Relaxed surfaces of TeSn2O7 (C2221)

Miller indices refer to the conventional cell with roughly a = 20.8 Å, b = 4.8 Å, c = 4.7 Å. A slab's termination, or an adsorbate's site, needn't be the most stable one. Unless it was free, the lattice is the bulk crystal's, which may come from another functional.

A (100) slab (14 O, 4 Sn and 2 Te atoms), relaxed in r2SCAN:
20
Lattice="4.6439 0 0 0 4.8187 0 0 0 24.7171" pbc="T T F"
O 2.18 0.028 6.626
Te 2.205 0.004 8.393
O 3.523 1.379 8.495
O 0.901 3.434 8.495
O 1.296 0.893 9.938
Sn 4.53 2.41 9.865
O 3.122 3.928 9.935
O 3.611 1.498 11.541
O 0.807 3.322 11.54
Sn 2.21 0 11.598
Sn 4.532 2.41 13.119
O 1.289 0.911 13.176
O 3.129 3.906 13.177
O 3.618 1.517 14.78
O 0.8 3.3 14.782
Sn 2.208 4.818 14.852
O 1.201 1.031 16.222
O 3.223 3.794 16.222
Te 4.526 2.405 16.324
O 4.502 2.382 18.091

A (311) slab (56 O, 16 Sn and 8 Te atoms), relaxed in r2SCAN with the first 33 atoms held:
80
Lattice="6.6922 0 0 1.4877 11.5797 0 0 0 27.8644" pbc="T T F"
O 4.816 11.039 11.562
O 1.638 4.065 11.683
Sn 4.71 8.997 12.004
O 2.656 9.114 11.955
O 6.764 9.032 12.125
O 6.252 2.279 12.212
O 4.664 7.015 12.488
O 3.416 2.066 12.656
Sn 1.364 10.583 12.766
Te 4.834 3.335 12.993
O 1.367 0.293 13.157
O 1.534 6.689 13.168
Te 3.223 0.286 13.382
O 5.078 0.115 13.529
O 6.111 4.783 13.518
Sn 1.488 4.617 13.609
O 3.556 4.65 13.795
O 4.604 9.928 13.874
O 1.337 2.768 14.381
Sn 4.834 6.204 14.371
O 1.594 9.591 14.576
O 5.108 2.617 14.697
Sn 1.488 7.549 15.018
O 6.126 7.665 14.969
O 3.542 7.584 15.139
O 3.029 0.831 15.226
O 1.441 5.567 15.502
O 0.193 0.618 15.67
Sn 4.834 9.135 15.78
Te 1.611 1.887 16.007
O 5.004 5.24 16.182
O 6.324 10.425 16.171
Te 1.488 10.417 16.396
O 1.332 9.593 7.098
O 5.996 7.826 7.404
O 3.245 7.706 7.585
Sn 1.261 7.674 7.801
O 1.051 5.714 8.29
Sn 4.622 8.927 8.314
O 6.585 0.958 8.518
O 5.852 10.577 8.814
Sn 7.956 10.565 8.834
O 3.371 10.502 8.962
O 2.946 4.009 9.142
O 6.659 3.536 9.569
O 1.181 8.615 9.601
Sn 3.13 0.39 9.756
Te 1.463 4.74 9.905
O 4.557 1.759 10.058
O 4.776 8.056 10.162
Te 6.465 1.721 10.255
O 1.687 1.618 10.409
O 2.654 6.31 10.502
Sn 4.685 6.048 10.715
O 6.751 6.088 10.692
O 7.858 11.39 10.853
O 4.54 4.193 11.346
Sn 1.344 7.659 11.355
O 2.865 3.407 16.503
Sn 4.93 3.216 16.62
O 3.331 10.173 16.633
O 7.012 3.234 16.843
O 1.348 8.449 16.896
Sn 1.577 4.754 17.295
O 4.789 1.325 17.351
O 1.9 1.24 17.676
O 4.993 8.06 17.666
O 2.832 6.11 18.114
Sn 4.923 5.871 18.169
O 7.018 6.006 18.281
O 7.945 10.863 18.267
O 4.814 3.952 18.478
Te 4.939 0.3 18.839
Sn 1.558 7.635 18.753
O 5.027 10.658 18.909
Te 4.914 8.628 19.528
O 2.971 8.762 19.592
O 6.86 8.651 19.753
O 4.853 6.784 19.959
O 5.327 0.999 20.415

A (710) slab (70 O, 20 Sn and 10 Te atoms), relaxed in r2SCAN:
100
Lattice="4.6439 0 0 0 19.8338 0 0 0 26.3735" pbc="T T F"
O 2.702 10.809 6.28
O 0.089 14.897 6.688
O 0.856 3.367 7.242
O 1.54 6.183 7.172
O 1.363 0.44 7.339
O 0.947 9.091 7.277
O 1.049 17.325 7.357
Te 2.428 10.189 7.914
Sn 2.167 4.576 8.139
Sn 0.272 7.41 8.052
Te 4.622 15.941 8.116
Sn 0.154 1.781 8.159
Sn 2.079 18.702 8.336
O 3.239 8.564 8.702
O 3.71 11.32 8.719
O 3.408 17.224 8.714
O 3.772 5.82 8.82
O 3.221 2.968 8.918
O 3.393 14.473 8.86
O 3.617 0.205 9.05
O 1.462 10.196 9.679
O 1.204 13.054 9.652
O 1.086 15.78 9.715
O 0.966 7.372 9.946
O 0.956 1.555 10.029
O 1.366 4.471 9.998
O 1.059 18.659 10.035
Sn 0.048 11.618 10.426
Te 2.298 14.425 10.37
Sn 4.602 5.769 10.727
Sn 2.378 8.64 10.714
Te 4.554 0.046 10.822
Sn 2.289 2.838 10.912
O 3.307 12.89 11.291
O 3.395 15.645 11.295
O 3.769 9.949 11.391
O 3.399 18.467 11.423
O 3.434 1.342 11.552
O 3.275 7.053 11.59
O 3.603 4.233 11.656
O 1.294 14.266 12.127
O 0.982 11.448 12.311
O 1.121 17.202 12.281
O 1.077 0.07 12.377
O 1.084 2.928 12.528
O 0.951 5.624 12.546
O 1.396 8.562 12.505
Sn 4.606 15.693 12.877
Te 2.264 18.506 12.97
Sn 2.344 12.742 13.128
Sn 0.022 9.882 13.245
Te 4.586 4.117 13.404
Sn 2.284 6.93 13.496
O 3.273 17 13.828
O 3.406 19.695 13.845
O 3.718 14.061 13.869
O 3.399 2.719 13.997
O 3.443 5.421 14.093
O 3.304 11.175 14.063
O 3.616 8.357 14.246
O 1.281 18.391 14.718
O 1.112 1.447 14.821
O 0.953 15.571 14.783
O 1.077 4.157 14.95
O 1.447 12.674 14.983
O 1.073 6.978 15.078
O 0.985 9.733 15.082
Sn 4.611 19.785 15.462
Te 2.232 2.743 15.551
Sn 2.28 16.854 15.647
Sn 0.056 13.983 15.659
Sn 2.37 11.005 15.947
Te 4.62 8.199 16.004
O 3.278 1.234 16.345
O 3.381 3.964 16.338
O 3.288 15.251 16.427
O 3.687 18.152 16.376
O 3.408 6.843 16.658
O 3.526 9.569 16.722
O 3.784 12.427 16.695
O 1.295 2.584 17.323
O 1.071 8.15 17.514
O 0.899 19.655 17.455
O 1.45 16.803 17.554
O 1.086 5.399 17.659
O 1.388 11.303 17.654
O 0.917 14.059 17.671
Sn 4.401 3.921 18.038
Sn 2.476 1.009 18.215
Sn 4.489 18.047 18.234
Te 2.3 6.682 18.258
Sn 2.594 15.213 18.322
Te 0.106 12.434 18.46
O 3.685 2.349 19.035
O 3.371 5.299 19.017
O 3.268 13.533 19.097
O 3.178 19.256 19.131
O 3.862 16.44 19.201
O 2.41 7.726 19.685
O 0.38 11.814 20.094

A (100) slab (28 O, 8 Sn and 4 Te atoms), relaxed in r2SCAN with the first 26 atoms held:
40
Lattice="4.6439 0 0 0 4.8187 0 0 0 35.1541" pbc="T T F"
O 3.679 1.544 11.528
O 0.964 3.275 11.528
Sn 2.322 0 11.613
Sn 0 2.409 13.105
O 1.358 0.865 13.189
O 3.286 3.953 13.189
O 3.647 1.596 14.754
O 0.997 3.223 14.754
Sn 2.322 0 14.865
O 1.14 0.93 16.197
O 3.504 3.889 16.197
Te 0 2.409 16.287
O 3.483 1.559 17.577
O 1.161 3.26 17.577
Te 2.322 2.409 18.867
O 1.182 0.93 18.957
O 3.461 3.889 18.957
Sn 0 0 20.289
O 3.319 1.596 20.4
O 1.325 3.223 20.4
O 0.964 0.865 21.965
Sn 2.322 2.409 22.05
O 3.679 3.953 21.965
Sn 0 0 23.542
O 3.286 1.544 23.626
O 1.358 3.275 23.626
O 2.309 0.012 6.632
Te 2.32 0.002 8.4
O 3.613 1.4 8.493
O 1.034 3.416 8.493
O 1.385 0.867 9.943
Sn 0 2.41 9.858
O 3.258 3.952 9.942
O 0.936 0.866 25.212
O 3.707 3.952 25.211
Sn 2.322 2.409 25.297
O 3.356 1.403 26.661
O 1.291 3.418 26.661
Te 4.642 4.817 26.754
O 4.631 4.807 28.522
